Relaxed crystal structures

NaNb2Se3S (P3m1), relaxed in r2SCAN+rVV10:
{"group": "P3m1", "cell": {"a": 3.477, "c": 14.133}, "sites": [["Na", "1a", 0, 0, 0], ["Nb", "1a", 0, 0, 0.2706], ["Nb", "1b", "1/3", "2/3", 0.7566], ["Se", "1c", "2/3", "1/3", 0.1518], ["Se", "1c", "2/3", "1/3", 0.3861], ["Se", "1c", "2/3", "1/3", 0.64], ["S", "1c", "2/3", "1/3", 0.8647]]}

Ta2NbS6 (P3m1), relaxed in r2SCAN+rVV10:
{"group": "P3m1", "cell": {"a": 3.331, "c": 18.395}, "sites": [["Nb", "1a", 0, 0, 0], ["S", "1b", "1/3", "2/3", 0.0847], ["S", "1b", "1/3", "2/3", 0.9156], ["Ta", "1c", "2/3", "1/3", 0.3325], ["S", "1a", 0, 0, 0.2482], ["S", "1a", 0, 0, 0.4172], ["Ta", "1b", "1/3", "2/3", 0.667], ["S", "1c", "2/3", "1/3", 0.5826], ["S", "1c", "2/3", "1/3", 0.7516]]}

Ta2NbB4S2 (P3m1), relaxed in r2SCAN+rVV10:
{"group": "P3m1", "cell": {"a": 3.159, "c": 12.803}, "sites": [["S", "1b", "1/3", "2/3", 0.1166], ["Nb", "1a", 0, 0, 0.2452], ["B", "1b", "1/3", "2/3", 0.3685], ["B", "1c", "2/3", "1/3", 0.372], ["Ta", "1a", 0, 0, 0.4969], ["B", "1b", "1/3", "2/3", 0.622], ["B", "1c", "2/3", "1/3", 0.6244], ["Ta", "1a", 0, 0, 0.7469], ["S", "1c", "2/3", "1/3", 0.8746]]}

Ta3NbB4S2 (P3m1), relaxed in r2SCAN+rVV10:
{"group": "P3m1", "cell": {"a": 3.138, "c": 15.218}, "sites": [["S", "1b", "1/3", "2/3", 0.1024], ["Nb", "1a", 0, 0, 0.2107], ["B", "1b", "1/3", "2/3", 0.3178], ["B", "1c", "2/3", "1/3", 0.3197], ["Ta", "1a", 0, 0, 0.4202], ["Ta", "1b", "1/3", "2/3", 0.581], ["B", "1a", 0, 0, 0.6834], ["B", "1c", "2/3", "1/3", 0.6821], ["Ta", "1b", "1/3", "2/3", 0.7894], ["S", "1a", 0, 0, 0.8971]]}

Ta2NbB3S2 (P3m1), relaxed in r2SCAN+rVV10:
{"group": "P3m1", "cell": {"a": 3.225, "c": 12.053}, "sites": [["S", "1a", 0, 0, 0.1261], ["Nb", "1b", "1/3", "2/3", 0.2617], ["B", "1c", "2/3", "1/3", 0.3649], ["Ta", "1a", 0, 0, 0.4734], ["B", "1b", "1/3", "2/3", 0.6058], ["B", "1c", "2/3", "1/3", 0.6084], ["Ta", "1a", 0, 0, 0.7368], ["S", "1b", "1/3", "2/3", 0.8708]]}

Ta3NbB4S2 (P3m1), relaxed in r2SCAN+rVV10:
{"group": "P3m1", "cell": {"a": 3.15, "c": 15.428}, "sites": [["S", "1b", "1/3", "2/3", 0.0995], ["Nb", "1a", 0, 0, 0.2061], ["B", "1b", "1/3", "2/3", 0.3112], ["B", "1c", "2/3", "1/3", 0.3125], ["Ta", "1a", 0, 0, 0.41], ["Ta", "1a", 0, 0, 0.5882], ["B", "1b", "1/3", "2/3", 0.6863], ["B", "1c", "2/3", "1/3", 0.6868], ["Ta", "1a", 0, 0, 0.791], ["S", "1c", "2/3", "1/3", 0.897]]}

Ta3NbB4S2 (P3m1), relaxed in r2SCAN+rVV10:
{"group": "P3m1", "cell": {"a": 3.235, "c": 14.599}, "sites": [["S", "1a", 0, 0, 0.1058], ["Ta", "1b", "1/3", "2/3", 0.2163], ["B", "1c", "2/3", "1/3", 0.3017], ["Nb", "1a", 0, 0, 0.3916], ["B", "1b", "1/3", "2/3", 0.5025], ["B", "1c", "2/3", "1/3", 0.505], ["Ta", "1a", 0, 0, 0.6147], ["B", "1b", "1/3", "2/3", 0.7016], ["Ta", "1c", "2/3", "1/3", 0.7879], ["S", "1b", "1/3", "2/3", 0.9001]]}

Ta2NbB3S2 (P3m1), no spin, relaxed in r2SCAN+rVV10:
{"group": "P3m1", "cell": {"a": 3.219, "c": 11.968}, "sites": [["S", "1c", "2/3", "1/3", 0.1245], ["Ta", "1b", "1/3", "2/3", 0.2621], ["B", "1c", "2/3", "1/3", 0.3674], ["Ta", "1a", 0, 0, 0.4739], ["B", "1b", "1/3", "2/3", 0.6083], ["B", "1c", "2/3", "1/3", 0.6109], ["Nb", "1a", 0, 0, 0.7429], ["S", "1b", "1/3", "2/3", 0.8786]]}

Ta3NbB4S2 (P3m1), no spin, relaxed in r2SCAN+rVV10:
{"group": "P3m1", "cell": {"a": 3.232, "c": 14.621}, "sites": [["S", "1b", "1/3", "2/3", 0.105], ["Ta", "1c", "2/3", "1/3", 0.2153], ["B", "1a", 0, 0, 0.3009], ["Ta", "1b", "1/3", "2/3", 0.3922], ["B", "1c", "2/3", "1/3", 0.4801], ["Ta", "1a", 0, 0, 0.5685], ["B", "1b", "1/3", "2/3", 0.6774], ["B", "1c", "2/3", "1/3", 0.6797], ["Nb", "1a", 0, 0, 0.7866], ["S", "1c", "2/3", "1/3", 0.8972]]}

Ta3NbB4S2 (P3m1), relaxed in r2SCAN+rVV10:
{"group": "P3m1", "cell": {"a": 3.241, "c": 15.086}, "sites": [["S", "1a", 0, 0, 0.1205], ["Ta", "1b", "1/3", "2/3", 0.2275], ["B", "1c", "2/3", "1/3", 0.3096], ["Nb", "1a", 0, 0, 0.397], ["B", "1b", "1/3", "2/3", 0.5035], ["B", "1c", "2/3", "1/3", 0.5054], ["Ta", "1a", 0, 0, 0.6104], ["B", "1b", "1/3", "2/3", 0.697], ["Ta", "1c", "2/3", "1/3", 0.7784], ["S", "1a", 0, 0, 0.8857]]}
